Relaxed structures from a DFT study of CH3CNHC adsorbed on Ru(0001)

They can include metastable forms and reference structures, such as a clean host or a free molecule. Learned potentials proposed many of the starting structures, and made any amorphous part.

A slab (C3H4NRu64), relaxed in rev-vdW-DF2 with the first 32 atoms held:
72
Lattice="10.8425 0 0 -5.4212 9.3898 0 0 0 22.5" pbc="T T F"
Ru 0 1.565 6
Ru 2.711 1.565 6
Ru 5.421 1.565 6
Ru 8.132 1.565 6
Ru -1.355 3.912 6
Ru 1.355 3.912 6
Ru 4.066 3.912 6
Ru 6.777 3.912 6
Ru -2.711 6.26 6
Ru 0 6.26 6
Ru 2.711 6.26 6
Ru 5.421 6.26 6
Ru -4.066 8.607 6
Ru -1.355 8.607 6
Ru 1.355 8.607 6
Ru 4.066 8.607 6
Ru 1.355 0.783 8.138
Ru 4.066 0.783 8.138
Ru 6.777 0.783 8.138
Ru 9.487 0.783 8.138
Ru 0 3.13 8.138
Ru 2.711 3.13 8.138
Ru 5.421 3.13 8.138
Ru 8.132 3.13 8.138
Ru -1.355 5.477 8.138
Ru 1.355 5.477 8.138
Ru 4.066 5.477 8.138
Ru 6.777 5.477 8.138
Ru -2.711 7.825 8.138
Ru 0 7.825 8.138
Ru 2.711 7.825 8.138
Ru 5.421 7.825 8.138
Ru 6.775 3.911 10.241
Ru 0.005 6.261 10.25
Ru 0.006 1.565 10.273
Ru 2.719 1.559 10.266
Ru 5.424 1.574 10.271
Ru 8.131 1.552 10.279
Ru -1.344 3.913 10.28
Ru 1.359 3.913 10.272
Ru 4.085 3.902 10.279
Ru -2.697 6.259 10.273
Ru 2.707 6.261 10.271
Ru 5.411 6.252 10.258
Ru -4.06 8.6 10.268
Ru -1.345 8.604 10.266
Ru 1.356 8.594 10.276
Ru 4.075 8.61 10.264
Ru 6.772 0.728 12.329
Ru 1.362 0.778 12.325
Ru 4.078 0.801 12.339
Ru 9.49 0.751 12.331
Ru 0.052 3.097 12.342
Ru 2.73 3.125 12.331
Ru 1.364 5.483 12.324
Ru 4.013 5.492 12.329
Ru -2.705 7.824 12.338
Ru -0.016 7.799 12.333
Ru 2.717 7.835 12.329
Ru 5.418 7.82 12.334
Ru 5.368 3.087 12.439
Ru 8.196 3.05 12.385
Ru 6.761 5.622 12.36
Ru -1.375 5.471 12.451
C 6.733 4.051 13.543
C -1.753 4.318 14.116
N 7.806 3.812 14.425
H 0.267 3.998 14.856
H 7.702 3.139 15.198
C -0.772 4.014 15.22
H -0.984 3.054 15.725
H -0.834 4.825 15.969

A slab (C3H4NRu64), relaxed in rev-vdW-DF2 with the first 32 atoms held:
72
Lattice="10.8425 0 0 -5.4212 9.3898 0 0 0 22.5" pbc="T T F"
Ru 0 1.565 6
Ru 2.711 1.565 6
Ru 5.421 1.565 6
Ru 8.132 1.565 6
Ru -1.355 3.912 6
Ru 1.355 3.912 6
Ru 4.066 3.912 6
Ru 6.777 3.912 6
Ru -2.711 6.26 6
Ru 0 6.26 6
Ru 2.711 6.26 6
Ru 5.421 6.26 6
Ru -4.066 8.607 6
Ru -1.355 8.607 6
Ru 1.355 8.607 6
Ru 4.066 8.607 6
Ru 1.355 0.783 8.138
Ru 4.066 0.783 8.138
Ru 6.777 0.783 8.138
Ru 9.487 0.783 8.138
Ru 0 3.13 8.138
Ru 2.711 3.13 8.138
Ru 5.421 3.13 8.138
Ru 8.132 3.13 8.138
Ru -1.355 5.477 8.138
Ru 1.355 5.477 8.138
Ru 4.066 5.477 8.138
Ru 6.777 5.477 8.138
Ru -2.711 7.825 8.138
Ru 0 7.825 8.138
Ru 2.711 7.825 8.138
Ru 5.421 7.825 8.138
Ru 8.139 1.554 10.243
Ru 0.002 1.566 10.266
Ru 2.719 1.559 10.268
Ru 5.434 1.56 10.264
Ru -1.349 3.901 10.264
Ru 1.367 3.91 10.27
Ru 4.065 3.91 10.272
Ru 6.784 3.898 10.264
Ru 2.718 6.244 10.27
Ru -2.705 6.25 10.262
Ru 0.004 6.254 10.272
Ru 5.43 6.252 10.273
Ru -4.06 8.604 10.267
Ru -1.349 8.604 10.265
Ru 1.364 8.61 10.273
Ru 4.068 8.608 10.274
Ru 1.339 0.781 12.333
Ru 4.088 0.781 12.334
Ru 2.711 3.115 12.329
Ru 5.392 3.149 12.329
Ru 0.039 3.151 12.33
Ru -1.333 5.493 12.326
Ru 1.349 5.471 12.33
Ru 4.08 5.472 12.331
Ru 6.76 5.491 12.326
Ru -2.708 7.821 12.328
Ru 0 7.831 12.335
Ru 2.711 7.779 12.33
Ru 5.423 7.831 12.333
Ru 6.692 0.726 12.411
Ru 9.576 0.729 12.403
Ru 8.134 3.205 12.494
C 8.139 1.386 13.596
C 8.129 3.353 14.515
N 8.135 2.062 14.844
H 7.266 5.079 15.421
H -1.816 5.03 15.464
C 8.126 4.404 15.565
H 8.137 1.635 15.78
H 8.088 3.979 16.582

A slab (C3H4NRu64), relaxed in rev-vdW-DF2 with the first 32 atoms held:
72
Lattice="10.8425 0 0 -5.4212 9.3898 0 0 0 22.5" pbc="T T F"
Ru 0 1.565 6
Ru 2.711 1.565 6
Ru 5.421 1.565 6
Ru 8.132 1.565 6
Ru -1.355 3.912 6
Ru 1.355 3.912 6
Ru 4.066 3.912 6
Ru 6.777 3.912 6
Ru -2.711 6.26 6
Ru 0 6.26 6
Ru 2.711 6.26 6
Ru 5.421 6.26 6
Ru -4.066 8.607 6
Ru -1.355 8.607 6
Ru 1.355 8.607 6
Ru 4.066 8.607 6
Ru 1.355 0.783 8.138
Ru 4.066 0.783 8.138
Ru 6.777 0.783 8.138
Ru 9.487 0.783 8.138
Ru 0 3.13 8.138
Ru 2.711 3.13 8.138
Ru 5.421 3.13 8.138
Ru 8.132 3.13 8.138
Ru -1.355 5.477 8.138
Ru 1.355 5.477 8.138
Ru 4.066 5.477 8.138
Ru 6.777 5.477 8.138
Ru -2.711 7.825 8.138
Ru 0 7.825 8.138
Ru 2.711 7.825 8.138
Ru 5.421 7.825 8.138
Ru 5.44 1.563 10.241
Ru 1.356 3.906 10.245
Ru 0.011 1.564 10.272
Ru 2.712 1.565 10.269
Ru 8.13 1.559 10.275
Ru -1.341 3.912 10.272
Ru 4.077 3.898 10.269
Ru 6.79 3.905 10.254
Ru 2.713 6.249 10.272
Ru 5.429 6.249 10.273
Ru -2.712 6.259 10.273
Ru 0.005 6.252 10.271
Ru -4.058 8.604 10.268
Ru -1.346 8.585 10.277
Ru 1.359 8.607 10.269
Ru 4.073 8.602 10.265
Ru 1.332 0.775 12.333
Ru 9.486 0.785 12.333
Ru 0.02 3.121 12.327
Ru 8.165 3.152 12.324
Ru -1.357 5.475 12.328
Ru 1.359 5.479 12.323
Ru 4.074 5.511 12.336
Ru 6.778 5.474 12.339
Ru -2.716 7.807 12.331
Ru 0.009 7.767 12.333
Ru 2.705 7.84 12.331
Ru 5.422 7.825 12.326
Ru 4.005 0.737 12.356
Ru 6.857 0.709 12.424
Ru 2.717 3.113 12.419
Ru 5.399 3.231 12.46
C 5.528 1.554 13.577
C 3.941 3.028 14.082
N 4.394 1.64 14.367
H 3.554 4.898 15.092
H 4.227 1.128 15.243
C 3.854 3.867 15.326
H 4.823 3.897 15.857
H 3.096 3.447 16.015

A slab (C3H4NRu64), relaxed in rev-vdW-DF2 with the first 32 atoms held:
72
Lattice="10.8425 0 0 -5.4212 9.3898 0 0 0 22.5" pbc="T T F"
Ru 0 1.565 6
Ru 2.711 1.565 6
Ru 5.421 1.565 6
Ru 8.132 1.565 6
Ru -1.355 3.912 6
Ru 1.355 3.912 6
Ru 4.066 3.912 6
Ru 6.777 3.912 6
Ru -2.711 6.26 6
Ru 0 6.26 6
Ru 2.711 6.26 6
Ru 5.421 6.26 6
Ru -4.066 8.607 6
Ru -1.355 8.607 6
Ru 1.355 8.607 6
Ru 4.066 8.607 6
Ru 1.355 0.783 8.138
Ru 4.066 0.783 8.138
Ru 6.777 0.783 8.138
Ru 9.487 0.783 8.138
Ru 0 3.13 8.138
Ru 2.711 3.13 8.138
Ru 5.421 3.13 8.138
Ru 8.132 3.13 8.138
Ru -1.355 5.477 8.138
Ru 1.355 5.477 8.138
Ru 4.066 5.477 8.138
Ru 6.777 5.477 8.138
Ru -2.711 7.825 8.138
Ru 0 7.825 8.138
Ru 2.711 7.825 8.138
Ru 5.421 7.825 8.138
Ru 0.01 1.553 10.241
Ru 6.78 3.907 10.249
Ru 2.705 1.556 10.275
Ru 5.429 1.565 10.267
Ru 8.133 1.565 10.272
Ru -1.358 3.911 10.276
Ru 1.372 3.912 10.277
Ru 4.081 3.906 10.274
Ru -2.707 6.248 10.272
Ru 5.43 6.245 10.272
Ru 0.003 6.254 10.273
Ru 2.709 6.255 10.263
Ru -4.064 8.616 10.279
Ru -1.348 8.607 10.266
Ru 1.364 8.605 10.267
Ru 4.082 8.593 10.259
Ru 4.046 0.783 12.336
Ru 6.781 0.777 12.34
Ru 5.447 3.119 12.331
Ru 2.762 3.151 12.331
Ru -1.346 5.539 12.345
Ru 1.381 5.492 12.331
Ru 4.061 5.469 12.327
Ru 6.77 5.476 12.324
Ru -2.717 7.837 12.328
Ru 0.006 7.827 12.323
Ru 2.716 7.823 12.331
Ru 5.436 7.765 12.33
Ru 9.373 0.689 12.36
Ru 1.422 0.752 12.435
Ru 8.152 3.114 12.448
Ru 0.037 3.226 12.383
C -0.092 1.456 13.539
C -1.508 3.356 14.116
N -0.425 2.501 14.423
H -2.282 5.24 14.874
H 0.209 2.745 15.198
C -1.738 4.352 15.226
H -0.796 4.68 15.703
H 8.472 3.872 15.995
